Relaxed structures: amorphous Sb48Te27Se15S10

A learned potential made each cell by melting and quenching, and DFT then relaxed it at 0 K.

A cell of the glass, with its volume free (10 S, 48 Sb, 15 Se and 27 Te atoms), relaxed in r2SCAN+rVV10:
100
Lattice="14.7113 0 0 0 14.7113 0 0 0 14.7113" pbc="T T T"
Te 13.661 10.044 0.089
Te 11.115 4.452 0.417
Sb 8.26 3.861 0.748
Te 5.071 2.577 0.943
Sb 14.417 7.389 0.939
Se 8.751 1.18 1.021
S 10.457 8.369 1.154
Te 2.184 13.334 1.185
Te 1.614 4.707 1.259
Te 10.54 12.533 1.255
S 6.291 13.261 1.441
Te 13.516 1.519 1.474
Sb 3.163 9.578 1.453
Sb 7.645 7.261 1.735
Se 5.17 6.241 1.866
Sb 11.807 6.571 2.263
Sb 11.762 10.172 2.279
Sb 2.677 2.226 2.496
Sb 6.378 0.687 2.845
Sb 4.388 12.289 2.753
Sb 0.881 10.682 2.94
Sb 11.077 2.065 2.981
Sb 13.684 13.892 3.041
Sb 8.631 5.057 3.424
Te 6.944 9.479 3.392
Sb 3.981 7.695 3.645
Te 14.571 8.118 3.773
Sb 1.959 5.633 3.927
Se 4.092 0.045 4.078
Se 11.477 14.534 4.318
S 3.269 3.531 4.475
Te 12.605 3.949 4.506
Sb 6.619 3.356 4.637
Sb 9.366 10.208 4.642
Se 0.636 0.089 4.89
Se 10.516 7.926 5.006
Te 7.692 13.334 4.987
S 2.103 11.187 5.059
Te 8.947 2.046 5.632
Te 12.424 11.543 5.642
Te 5.452 11.06 6.309
Sb 13.449 1.331 6.399
Sb 10.445 4.363 6.469
Sb 0.005 5.418 6.564
Sb 12.486 8.88 6.636
Sb 2.135 8.525 6.705
Sb 0.407 12.305 6.657
Sb 5.428 14.001 6.782
Sb 5.508 4.639 7.038
Te 7.253 7.598 7.039
Sb 8.321 10.354 7.439
Sb 9.286 13.255 7.379
Se 0.45 3.036 7.563
Te 4.112 2.264 7.811
S 11.209 2.544 8.031
Se 1.938 6.265 8.091
Se 12.607 5.953 8.179
Sb 4.489 9.304 8.331
Se 2.81 13.289 8.3
Te 0.236 9.852 8.365
S 13.765 14.48 8.355
Te 7.763 4.096 8.689
Sb 10.585 9.218 8.877
Te 7.231 14.165 9.044
Sb 12.846 3.716 9.476
Se 11.192 11.664 9.489
Sb 1.135 0.272 9.715
Sb 7.382 6.761 9.796
Sb 2.867 11.143 9.9
Se 4.814 6.358 9.998
Sb 5.543 2.251 10.284
Se 11.198 0.619 10.791
Te 6.835 9.858 10.788
Te 10.538 4.761 10.957
Se 12.979 8.217 10.976
Sb 0.264 6.474 11.114
Sb 5.211 12.231 11.205
Te 0.298 12.782 11.305
S 2.392 4.291 11.592
Te 3.815 0.58 11.911
Te 2.086 8.514 11.963
Sb 12.001 11.251 11.988
Sb 4.869 4.861 12.139
Te 14.291 1.935 12.208
Se 7.839 2.437 12.317
Te 8.288 13.109 12.476
Sb 10.45 2.31 12.582
Sb 11.702 6.791 12.795
S 10.102 9.882 12.763
Te 7.723 6.406 13.099
Sb 11.288 13.897 13.122
S 13.878 5.647 13.22
Sb 2.13 2.563 13.295
Sb 6.148 8.766 13.427
S 4.594 11.454 13.485
Sb 14.191 14.26 13.675
Sb 6.852 0.481 13.886
Sb 2.135 11.224 13.929
Sb 3.688 7.197 13.993
Sb 8.627 11.053 14.374

A cell of the glass, with its volume free (10 S, 48 Sb, 15 Se and 27 Te atoms), relaxed in r2SCAN+rVV10:
100
Lattice="14.8555 0 0 0 14.8555 0 0 0 14.8555" pbc="T T T"
Sb 11.347 9.643 0.125
Te 13.129 3.549 0.44
Te 4.293 8.339 0.526
Sb 7.089 10.999 0.472
Te 8.547 3.718 0.731
Te 11.636 12.544 0.664
Sb 5.841 14.738 0.886
Se 0.567 6.415 1.022
Sb 1.525 3.868 1.229
Sb 10.745 2.133 1.328
Sb 0.424 0.509 1.561
Sb 0.717 9.18 1.628
Sb 0.989 12.485 1.707
Te 4.406 3.755 1.819
Sb 8.065 8.314 2.23
Sb 5.137 12.267 2.2
Sb 12.976 5.646 2.351
S 8.897 10.578 2.356
Sb 7.007 1.365 3.098
Sb 3.96 7.15 3.112
Se 13.509 8.979 3.188
Te 9.104 14.279 3.294
S 9.911 7.227 3.426
S 13.137 0.147 3.499
Sb 13.538 12.438 3.455
Te 11.048 3.609 3.819
Sb 8.66 5.149 3.801
Se 2.357 9.082 3.79
Te 2.018 1.205 4.125
Sb 0.325 5.037 4.194
Te 6.23 8.326 4.397
Sb 7.041 12.451 4.36
Te 10.722 10.646 5.027
Sb 2.844 13.358 5.099
Te 5.712 14.819 5.227
Sb 14.777 7.762 5.287
Sb 14.515 0.654 5.592
Te 5.297 3.55 5.623
Se 0.246 12.491 5.598
Sb 10.745 13.817 5.99
Te 14.001 3.523 6.211
Sb 3.476 5.751 6.25
Se 4.838 11.433 6.318
Sb 8.654 2.392 6.373
Te 12.151 7.159 6.372
Te 9.009 5.17 6.717
Se 11.072 1.419 7.04
Sb 8.637 10.443 6.995
Sb 2.972 3.021 7.124
Sb 3.13 9.329 7.239
Sb 12.365 10.061 7.287
Sb 5.337 7.525 7.654
Te 8.533 13.242 7.693
Te 2.661 14.518 7.675
Se 12.442 12.901 7.989
Te 1.286 7.151 8.217
Se 7.515 1.734 8.606
S 10.333 9.712 8.649
Sb 4.823 12.706 8.626
Sb 13.135 6.016 8.945
Se 0.649 11.094 8.955
Sb 6.349 4.056 9.058
Te 6.686 10.256 9.66
Te 10.581 4.905 9.766
Sb 3.068 10.656 9.796
Sb 10.608 1.081 9.875
Te 3.888 2.928 9.852
Sb 14.831 13.362 10.004
Se 4.897 6.807 10.125
Sb 10.857 12.986 10.083
Se 13.065 1.767 10.41
Sb 2.398 6.053 10.646
Te 12.85 8.416 10.566
Te 5.917 0.149 11.282
Se 14.442 4.844 11.44
S 12.958 12.509 11.407
Sb 7.524 4.403 11.73
Sb 10.133 8.041 11.669
Sb 5.323 9.337 11.917
Sb 12.039 3.699 11.953
Te 1.954 13.022 12.041
Te 1.673 8.336 12.148
Sb 7.405 12.8 12.122
Sb 1.175 0.798 12.677
Se 5.215 5.068 12.83
S 10.337 10.266 12.825
Te 10.163 1.144 12.863
Sb 14.055 7.083 12.892
S 7.311 8.176 13.012
Sb 7.457 1.864 13.107
S 5.414 11.631 13.086
S 2.038 3.845 13.686
Te 10.906 6.532 13.875
Se 13.804 0.317 14.006
Sb 4.222 2.657 14.062
Sb 14.089 12.358 14.1
S 13.745 9.634 14.271
Sb 6.398 6.614 14.652
Se 2.69 0.403 14.821
Sb 8.296 13.579 14.8

A cell of the glass, with its volume free (10 S, 48 Sb, 15 Se and 27 Te atoms), relaxed in r2SCAN+rVV10:
100
Lattice="14.8524 0 0 0 14.8524 0 0 0 14.8524" pbc="T T T"
Sb 10.441 1.176 0.084
S 14.578 12.999 0.068
Se 13.672 2.139 0.482
Sb 4.911 9.328 0.46
Sb 12.552 9.532 0.555
S 7.794 7.872 1.153
Sb 8.845 10.116 1.378
Te 4.548 5.858 1.641
Sb 9.341 6.092 1.96
Sb 12.153 7.066 2.056
Sb 5.545 0.748 2.265
S 1.554 0.319 2.355
Sb 0.731 7.804 2.535
Se 0.573 10.436 2.665
Te 6.997 13.225 2.701
Sb 3.461 3.591 2.789
Sb 10.281 0.835 3.01
Sb 14.512 1.789 2.988
Te 7.548 2.598 3.128
Se 0.948 4.223 3.134
Sb 4.17 10.337 3.073
Se 12.539 14.074 3.154
Te 11.51 3.41 3.3
Sb 3.287 7.724 3.945
Te 11.379 9.266 3.993
Se 6.581 9.914 4.072
Sb 6.848 5.34 4.424
Te 4.105 0.072 4.667
Sb 14.625 10.313 5.135
Sb 5.667 12.27 5.128
Sb 9.792 11.723 5.154
Te 4.228 4.572 5.501
Sb 9.49 7.899 5.649
Te 13.031 6.407 5.697
Sb 12.927 14.239 5.731
Te 0.84 12.965 5.795
Sb 11.66 3.46 6.151
Se 10.447 1.057 6.283
S 8.332 4.532 6.324
Te 1.876 8.805 6.269
Sb 7.944 2.09 6.399
Te 6.198 7.527 6.38
Sb 3.336 2.058 6.512
S 11.762 12.235 6.529
Te 14.333 2.45 6.587
Sb 0.497 5.14 6.655
S 9.119 10.047 6.836
Te 7.777 13.408 6.802
Sb 11.165 6.833 7.851
Te 4.653 10.713 7.97
S 3.355 14.351 8.067
Sb 12.42 9.35 8.286
Sb 0.441 11.886 8.462
Sb 6.11 5.737 8.569
Sb 4.988 1.23 8.764
S 8.337 2.184 8.865
Sb 7.149 11.686 9.026
Se 13.825 13.86 9.285
Sb 10.461 1.167 9.476
Sb 0.096 5.464 9.505
Te 3.605 6.817 9.462
Sb 0.658 1.049 9.553
Te 14.684 8.246 9.575
Te 3.107 3.162 9.701
Te 7.892 7.603 9.726
Te 10.213 13.193 9.725
Te 12.402 4.285 9.824
Sb 3.078 12.502 9.758
Se 6.187 13.509 10.627
Sb 11.096 10.021 10.823
Sb 4.924 8.934 10.921
Sb 13.54 2.225 11.414
Se 1.681 14.535 11.604
Te 6.546 3.89 11.696
Te 10.971 7.384 11.707
Se 2.523 9.925 11.709
Se 9.206 1.352 11.807
Te 13.63 10.811 11.946
Sb 3.953 5.001 11.987
Sb 8.584 13.7 12.038
Se 7.583 10.092 12.345
Se 0.591 3.666 12.356
Sb 4.049 0.554 12.586
Sb 8.129 7.484 12.61
Se 5.134 7.357 13.004
Sb 13.073 13.413 13.045
Sb 13.711 7.836 13.398
Te 3.583 2.776 14.272
S 10.348 9.727 14.298
Sb 2.407 10.36 14.268
Te 9.629 4.567 14.442
Sb 6.901 3.663 14.532
Sb 6.82 11.362 14.534
Se 3.592 13.675 14.475
Te 7.591 0.832 14.596
S 12.933 5.695 14.611
Sb 1.541 7.611 14.649
Te 10.706 13.17 14.629
Sb 1.225 0.146 14.766
Sb 0.189 4.343 14.843

A cell of the glass, with its volume free (10 S, 48 Sb, 15 Se and 27 Te atoms), relaxed in r2SCAN+rVV10:
100
Lattice="14.8542 0 0 0 14.8542 0 0 0 14.8542" pbc="T T T"
Te 7.324 7.784 0.12
Se 3.496 2.369 0.377
Sb 1.038 11.866 0.626
Sb 10.027 1.158 0.91
Sb 4.957 4.46 1
Sb 5.203 0.655 1.413
Sb 1.202 5.866 1.586
S 7.274 11.429 1.604
Te 3.748 9.278 1.792
Te 3.55 13.128 2.083
Te 7.074 3.251 2.458
Se 10.381 8.688 2.511
S 11.878 0.493 2.72
Sb 13.253 2.8 2.747
Se 14.4 12.824 2.701
Sb 12.531 6.725 2.928
Te 14.442 8.952 2.859
Te 1.137 1.564 2.957
Se 3.286 4.997 2.962
Sb 6.225 9.608 3.001
Sb 12.135 10.567 2.994
Sb 9.144 12.262 3.044
Te 10.444 4.276 3.102
Te 8.035 14.842 3.137
S 14.603 5.168 3.464
Sb 1.537 13.829 4.009
Sb 2.394 7.9 4.317
Sb 10.348 1.169 4.599
Se 4.356 1.267 4.815
Sb 5.494 11.927 4.803
Se 12.95 2.68 5.373
Sb 6.014 3.432 5.358
Sb 9.862 8.611 5.433
Te 1.814 10.461 5.393
Sb 2.191 3.032 5.631
Te 4.915 7.544 5.601
Se 11.756 10.451 5.631
Te 8.163 11.513 5.629
S 11.16 13.874 5.556
S 8.182 5.911 5.671
Sb 14.103 0.431 5.994
Sb 10.279 4.566 5.966
Te 12.036 6.821 6.091
Sb 5.436 14.392 6.512
Te 1.148 6.129 6.556
Te 7.897 1.955 6.802
Sb 4.129 10.696 7.035
S 1.085 1.581 7.262
Sb 14.569 8.93 7.701
Sb 3.029 13.338 7.735
Te 4.112 3.589 7.868
Sb 7.469 6.868 7.902
Sb 10.425 14.156 7.899
Sb 3.545 6.5 8.012
Se 9.249 8.706 8.148
Te 14.166 11.808 8.4
S 12.089 2.7 8.612
Sb 11.375 11.501 8.622
Sb 12.979 0.417 8.666
S 6.445 11.923 8.995
Sb 14.104 3.962 9.312
Te 2.041 9.086 9.315
Te 8.837 5.034 9.617
Sb 6.861 2.918 9.766
Se 12.199 5.694 10.044
Sb 13.104 8.152 10.217
Sb 4.477 12.787 10.186
Sb 7.833 10.432 10.523
Se 5.822 0.101 10.577
Te 9.161 1.502 10.813
Te 5.858 8.379 10.792
Sb 0.766 7.039 11.002
Te 3.56 5.209 11.326
Se 14.58 2.521 11.416
Te 11.252 12.018 11.429
Sb 0.355 13.84 11.422
Sb 14.352 11.122 11.848
Sb 12.448 14.575 11.794
Te 10.008 8.376 12.054
Sb 8.04 6.314 12.295
Sb 4.373 1.222 12.534
Sb 12.018 3.203 12.501
Sb 5.95 3.674 12.495
Te 2.324 10.716 12.736
Se 7.284 11.476 12.902
Sb 13.924 5.283 13.229
Sb 8.319 2.119 13.411
Sb 1.136 8.285 13.576
Sb 5.135 9.003 13.551
Sb 3.506 6.609 13.775
Te 9.698 4.586 13.988
S 5.812 14.693 14.011
Te 1.14 14.413 14.094
Sb 8.995 10.033 14.224
Se 13.427 11.292 14.366
Sb 12.816 14.039 14.627
S 12.339 1.955 14.657
Se 0.618 3.897 14.832
Te 12.397 6.985 14.829
Se 10.146 13.599 14.812

A cell of the glass, with its volume free (10 S, 48 Sb, 15 Se and 27 Te atoms), relaxed in r2SCAN+rVV10:
100
Lattice="14.8053 0 0 0 14.8053 0 0 0 14.8053" pbc="T T T"
Sb 8.718 1.273 0.095
S 2.331 1.114 0.421
Te 10.939 8.105 0.969
Se 11.891 2.206 1.077
Te 6.417 0.071 1.24
Te 9.386 11.488 1.224
Sb 7.964 6.045 1.488
Se 13.489 11.112 1.529
Sb 0.931 12.497 1.62
Sb 5.018 5.471 1.724
Se 0.899 7.749 1.736
Sb 11.349 13.486 1.668
Te 0.304 3.848 2.303
Sb 3.092 9.208 2.267
Sb 12.776 6.387 2.359
Te 5.712 11.069 2.691
S 3.495 13.837 2.693
Sb 2.17 1.185 2.906
Te 14.469 14.601 3.239
Sb 10.085 9.573 3.328
Sb 7.601 13.294 3.377
Sb 12.628 2.804 3.516
Te 10.056 0.485 3.567
Sb 7.285 2.333 3.577
Se 4.906 3.627 3.586
S 11.234 4.867 3.624
Se 4.037 7.534 3.96
Te 7.977 7.633 4.088
Te 1.665 10.695 4.331
Te 12.888 8.274 4.554
Sb 3.864 12.622 4.823
Sb 6.006 0.241 5.122
Sb 1.368 6.496 5.081
Sb 6.083 9.517 5.074
Te 12.013 11.879 5.26
S 8.273 3.57 5.646
Te 8.355 11.212 5.801
S 14.345 4.795 5.943
Sb 14.572 13.056 5.981
Sb 6.236 4.957 6.175
Sb 12.339 6.12 6.33
Se 2.431 14.354 6.42
Sb 2.889 3.103 6.518
Sb 11.106 14.227 6.582
Sb 0.713 8.944 6.695
Se 13.566 0.373 7.08
Sb 7.909 14.476 7.135
S 5.254 2.913 7.224
Te 3.053 5.833 7.239
S 3.98 11.146 7.622
S 10.727 2.186 7.931
Sb 8.255 2.342 8.135
Te 6.175 7.999 8.271
Se 10.027 8.247 8.271
Se 7.515 5.757 8.368
Te 13.723 7.442 8.538
Sb 12.055 9.966 8.492
Sb 8.229 10.058 8.53
S 1.886 2.273 8.606
Sb 2.908 9.107 8.604
Te 0.009 11.685 8.681
Sb 2.738 13.026 8.68
Sb 11.68 4.143 9.095
Te 10.651 12.739 9.198
Sb 0.71 4.269 9.483
Te 4.873 0.384 9.716
Sb 7.08 13.439 9.907
Se 13.523 2.78 10.284
Sb 13.096 13.738 10.396
Se 8.682 0.65 10.577
Te 4.339 4.822 10.671
Se 9.83 4.162 10.907
Sb 11.976 9.33 11.349
Te 4.346 11.137 11.312
Sb 4.37 7.726 11.477
Te 1.489 7.749 11.583
Sb 1.492 11.023 11.724
Sb 2.072 3.616 11.931
Te 9.321 10.169 11.86
Sb 7.879 7.703 11.979
Te 1.323 14.121 11.972
Sb 4.123 0.547 12.462
Te 11.989 0.897 12.539
Sb 7.085 1.454 12.523
Sb 6.757 4.376 12.506
Te 12.981 11.73 12.471
Sb 10.265 6.132 12.563
S 7.218 13.08 12.611
Sb 5.043 12.791 13.576
Te 13.574 5.665 13.674
Sb 1.586 5.805 13.757
Sb 10.237 13.891 13.78
Se 9.097 4.515 14.232
Se 4.592 7.725 14.172
Se 1.963 10.631 14.311
Te 5.075 3.42 14.515
Sb 14.013 2.91 14.582
Sb 0.244 14.681 14.557
Sb 7.105 8.359 14.671
Sb 14.538 9.292 14.777

A cell of the glass, with its volume free (10 S, 48 Sb, 15 Se and 27 Te atoms), relaxed in r2SCAN+rVV10:
100
Lattice="14.7758 0 0 0 14.7758 0 0 0 14.7758" pbc="T T T"
Se 5.679 12.541 0.223
Sb 8.242 13.486 0.164
Te 0.537 13.689 0.167
Te 0.925 4.6 0.708
Sb 12.38 8.471 0.694
Sb 11.083 4.303 0.981
Se 6.863 4.688 1.041
Sb 3.811 4.208 1.076
Sb 12.438 12.148 1.184
Te 14.691 10.194 1.431
Sb 2.88 14.677 1.48
Sb 6.32 10.595 1.803
Se 3.574 7.471 1.851
Sb 3.408 10.055 1.875
Te 10.393 10.271 1.939
Te 12.596 2.181 2.277
S 1.667 1.63 2.835
Sb 8.782 4.297 2.78
Se 9.182 0.754 3.23
Te 12.919 6.699 3.159
Te 5.619 14.594 3.269
Sb 14.571 4.354 3.439
Se 12.841 13.449 3.452
Sb 9.346 7.032 3.582
Se 6.799 7.715 3.645
Sb 3.672 2.964 3.728
Sb 1.78 12.834 4.112
Sb 14.657 9.06 4.355
Sb 10.806 2.324 4.545
Se 2.292 5.008 4.594
S 12.331 9.658 4.839
Sb 9.331 12.097 4.889
Sb 0.444 0.514 5.115
Sb 7.433 0.888 5.153
Te 6.762 3.597 5.563
Sb 5.37 6.798 5.612
Te 3.667 9.124 5.586
Sb 5.756 11.022 5.597
Sb 12.175 12.063 5.566
Sb 4.194 13.507 5.577
S 9.004 9.841 5.851
Se 0.6 11.306 5.872
Te 10.09 5.908 6.085
Se 13.606 3.282 6.167
Se 2.466 1.574 6.441
Te 11.168 0.561 6.77
Te 14.681 7.234 6.752
Sb 1.162 3.862 7.1
Sb 11.906 7.704 7.345
Sb 8.858 13.605 7.367
S 6.719 7.371 7.644
Te 14.39 14.089 7.829
Sb 2.404 13.759 8.243
Sb 8.814 9.854 8.281
Te 6.324 11.384 8.349
Sb 1.154 9.635 8.388
Sb 6.322 3.495 8.546
Te 5.807 0.709 8.557
Te 3.415 5.78 8.634
Se 10.286 11.937 8.821
Sb 9.244 3.464 8.859
Te 12.464 5.458 8.997
Sb 4.832 8.251 9.023
Sb 13.594 1.622 9.412
S 0.84 2.918 9.549
Te 13.388 10.2 9.525
S 2.339 11.739 9.701
Sb 3.361 1.031 10.177
Te 9.555 1.129 10.471
S 8.804 5.264 10.475
Sb 1.32 6.232 10.616
S 1.936 8.652 10.632
Sb 10.992 6.327 11.211
S 8.123 8.782 11.377
Sb 14.033 14.368 11.464
Sb 5.91 7.411 11.636
Sb 6.976 0.617 11.69
Te 5.831 3.226 11.716
Sb 1.568 12.549 12.044
Sb 11.022 13.247 12.025
Sb 14.486 9.786 12.074
Te 4.163 13.802 12.056
Te 12.175 3.999 12.305
Se 8.375 12.61 12.501
Se 1.902 2.241 12.712
Te 3.226 5.96 12.734
Te 13.82 7.114 12.804
Sb 5.315 10.054 12.776
Te 11.807 10.587 12.962
Sb 7.853 5.009 13.335
Sb 9.87 2.813 13.58
Sb 8.825 9.517 13.628
Sb 14.424 1.315 13.723
Se 2.994 10.165 14.013
Se 7.357 1.088 14.326
Sb 3.981 1.775 14.255
Te 11.268 14.647 14.449
Te 9.764 7.043 14.657
S 6.452 8.901 14.7
Sb 1.668 7.335 14.764
